Relaxed structures: Pm-3m TiRu(110) on R-3m RbDyO2(10-14)

6 cells of TiRu(110) on 3 of RbDyO2(10-14), with [1-12] along [20-2-1]; the film is strained by +1.5% and −2.0% in the plane and +0.5% along its normal. The learned potential PET-MAD placed the film on the substrate, for up to three pairs of terminations. DFT then relaxed up to 6 Å on each side of the interface, with the rest of the substrate held and the rest of the film rigid, and the same atoms of each slab alone.

The interface (24 Dy, 48 O, 24 Rb, 36 Ru and 36 Ti atoms), relaxed in r2SCAN+rVV10:
168
Lattice="0 7.6131 0 -10.3993 0 0 0 0 46.08" pbc="T T F"
Rb -8.658 4.134 6.946
Rb -5.191 4.134 6.946
Rb -1.725 4.134 6.946
O -6.937 6.509 7.233
O -3.47 6.509 7.233
O -0.004 6.509 7.233
Dy -8.668 0.283 7.494
Dy -5.202 0.283 7.494
Dy -1.736 0.283 7.494
O -6.935 1.851 7.602
O -3.469 1.851 7.602
O -0.003 1.851 7.602
O -8.668 0.466 9.67
O -5.201 0.466 9.67
O -1.735 0.466 9.67
Dy -6.934 2.004 9.878
Dy -3.468 2.004 9.878
Dy -0.001 2.004 9.878
Rb -10.396 5.701 9.883
Rb -6.93 5.701 9.883
Rb -3.464 5.701 9.883
O -8.668 3.46 10.163
O -5.201 3.46 10.163
O -1.735 3.46 10.163
O -6.933 2.028 12.216
O -3.466 2.028 12.216
O 0 2.028 12.216
Dy -8.666 3.528 12.465
Dy -5.2 3.528 12.465
Dy -1.733 3.528 12.465
Rb -8.666 7.334 12.465
Rb -5.2 7.334 12.465
Rb -1.733 7.334 12.465
O -6.933 5.027 12.715
O -3.466 5.027 12.715
O 0 5.027 12.715
O -8.666 3.607 14.769
O -5.2 3.607 14.769
O -1.733 3.607 14.769
Rb -6.933 1.3 15.019
Rb -3.466 1.3 15.019
Rb 0 1.3 15.019
Dy -6.933 5.106 15.019
Dy -3.466 5.106 15.019
Dy 0 5.106 15.019
O -8.666 6.606 15.269
O -5.2 6.606 15.269
O -1.733 6.606 15.269
O -6.933 5.185 17.323
O -3.466 5.185 17.323
O 0 5.185 17.323
Rb -8.666 2.878 17.573
Rb -5.2 2.878 17.573
Rb -1.733 2.878 17.573
Dy -8.666 6.685 17.573
Dy -5.2 6.685 17.573
Dy -1.733 6.685 17.573
O -6.933 0.571 17.822
O -3.466 0.571 17.822
O 0 0.571 17.822
O -8.666 6.763 19.877
O -5.2 6.763 19.877
O -1.733 6.763 19.877
Dy -6.933 0.65 20.126
Dy -3.466 0.65 20.126
Dy 0 0.65 20.126
Rb -6.933 4.456 20.126
Rb -3.466 4.456 20.126
Rb 0 4.456 20.126
O -8.666 2.149 20.376
O -5.2 2.149 20.376
O -1.733 2.149 20.376
O -6.941 0.726 22.403
O -3.472 0.718 22.411
O 0 0.718 22.415
Dy -8.687 2.222 22.668
Dy -5.216 2.204 22.666
Dy -1.718 2.23 22.699
Rb -5.192 6.049 22.735
Rb -1.726 6.059 22.687
Rb -8.674 6 22.804
O -6.932 3.75 23.082
O -3.477 3.715 23.118
O -0.013 3.727 23.084
O -5.274 2.12 24.867
O -1.704 2.114 24.895
O -8.65 2.15 24.871
Rb -3.437 7.532 25.346
Rb -10.329 7.572 25.332
Dy -3.527 3.303 25.402
Dy -7.01 3.453 25.366
Rb -6.942 7.47 25.361
Dy -10.363 3.426 25.538
O -8.648 4.994 25.804
O -4.61 5.06 26.345
O -1.906 4.146 26.82
Ti -8.619 5.09 27.765
Ti -3.438 5.024 27.959
Ti -1.714 2.523 28.19
Ru -6.029 4.87 28.263
Ru -4.328 2.377 28.429
Ru -9.482 2.491 28.365
Ti -6.918 2.478 28.432
Ru -0.737 5.101 28.354
Ti -10.381 7.593 28.402
Ti -5.185 7.572 28.437
Ru -2.576 7.535 28.457
Ru -7.783 7.58 28.453
Ti -10.323 3.78 30.348
Ti -3.404 1.219 30.447
Ru -2.549 3.744 30.439
Ti -5.117 3.786 30.399
Ti -6.95 6.229 30.377
Ti -1.729 6.251 30.406
Ti -8.634 1.207 30.47
Ru -6.025 1.19 30.526
Ru -0.821 1.232 30.481
Ru -7.743 3.759 30.484
Ru -9.508 6.284 30.492
Ru -4.315 6.253 30.467
Ru -9.488 2.484 32.635
Ti -6.883 2.494 32.62
Ru -4.285 2.484 32.635
Ti -1.676 2.495 32.604
Ti -8.634 5.016 32.608
Ru -6.026 5.016 32.634
Ti -3.428 5.012 32.618
Ru -0.831 5.012 32.63
Ti -10.368 7.544 32.61
Ru -7.762 7.547 32.64
Ti -5.171 7.539 32.611
Ru -2.562 7.549 32.632
Ti -8.627 1.21 34.791
Ru -6.024 1.209 34.769
Ti -3.427 1.21 34.791
Ru -0.825 1.209 34.769
Ti -10.36 3.748 34.791
Ru -7.758 3.747 34.769
Ti -5.16 3.748 34.791
Ru -2.558 3.747 34.769
Ru -9.491 6.285 34.769
Ti -6.894 6.286 34.791
Ru -4.291 6.285 34.769
Ti -1.694 6.286 34.791
Ru -9.49 2.478 36.944
Ru -4.29 2.478 36.944
Ru -6.024 5.016 36.944
Ru -0.824 5.016 36.944
Ru -7.757 7.553 36.944
Ru -2.557 7.553 36.944
Ti -6.889 2.478 37.009
Ti -1.689 2.478 37.009
Ti -8.622 5.015 37.009
Ti -3.423 5.015 37.009
Ti -10.355 7.553 37.009
Ti -5.156 7.553 37.009
Ru -6.021 1.207 38.982
Ru -0.822 1.207 38.982
Ru -7.754 3.745 38.982
Ru -2.555 3.745 38.982
Ru -9.488 6.282 38.982
Ru -4.288 6.282 38.982
Ti -8.617 1.208 39.153
Ti -3.417 1.208 39.153
Ti -10.35 3.746 39.153
Ti -5.151 3.746 39.153
Ti -6.884 6.284 39.153
Ti -1.684 6.284 39.153

The strained slab of Pm-3m TiRu(110) alone (36 Ru and 36 Ti atoms), relaxed in r2SCAN+rVV10:
72
Lattice="0 7.6131 0 -10.3993 0 0 0 0 24" pbc="T T F"
Ti -6.921 2.464 6.544
Ti -1.721 2.466 6.543
Ti -8.651 5.002 6.543
Ti -3.452 5.002 6.543
Ti -10.386 7.541 6.544
Ti -5.187 7.539 6.543
Ru -9.512 2.466 6.729
Ru -4.311 2.467 6.73
Ru -6.048 5.003 6.729
Ru -0.853 4.999 6.729
Ru -7.779 7.542 6.729
Ru -2.58 7.54 6.729
Ti -8.65 1.195 8.716
Ti -3.451 1.194 8.716
Ti -10.384 3.732 8.715
Ti -5.184 3.732 8.716
Ti -6.918 6.27 8.716
Ti -1.718 6.27 8.716
Ru -6.05 1.195 8.77
Ru -0.85 1.194 8.771
Ru -7.783 3.732 8.771
Ru -2.584 3.732 8.772
Ru -9.517 6.27 8.77
Ru -4.317 6.27 8.771
Ru -9.518 2.464 10.927
Ti -6.918 2.463 10.909
Ru -4.318 2.464 10.927
Ti -1.718 2.463 10.909
Ti -8.651 5.001 10.909
Ru -6.052 5.001 10.927
Ti -3.451 5.001 10.91
Ru -0.852 5.001 10.927
Ti -10.384 7.539 10.909
Ru -7.785 7.539 10.927
Ti -5.184 7.539 10.909
Ru -2.585 7.539 10.927
Ti -8.653 1.196 13.087
Ru -6.051 1.195 13.064
Ti -3.454 1.196 13.087
Ru -0.851 1.195 13.064
Ti -10.387 3.734 13.087
Ru -7.784 3.732 13.064
Ti -5.187 3.734 13.087
Ru -2.585 3.732 13.064
Ru -9.517 6.27 13.064
Ti -6.92 6.271 13.087
Ru -4.318 6.27 13.064
Ti -1.72 6.271 13.087
Ru -9.517 2.463 15.24
Ru -4.317 2.463 15.24
Ru -6.05 5.001 15.24
Ru -0.851 5.001 15.24
Ru -7.784 7.539 15.24
Ru -2.584 7.539 15.24
Ti -6.916 2.463 15.304
Ti -1.716 2.463 15.304
Ti -8.649 5.001 15.304
Ti -3.449 5.001 15.304
Ti -10.382 7.538 15.304
Ti -5.182 7.538 15.304
Ru -6.048 1.192 17.277
Ru -0.848 1.192 17.277
Ru -7.781 3.73 17.277
Ru -2.581 3.73 17.277
Ru -9.514 6.268 17.277
Ru -4.315 6.268 17.277
Ti -8.644 1.194 17.448
Ti -3.444 1.194 17.448
Ti -10.377 3.732 17.448
Ti -5.177 3.732 17.448
Ti -6.91 6.269 17.448
Ti -1.711 6.269 17.448
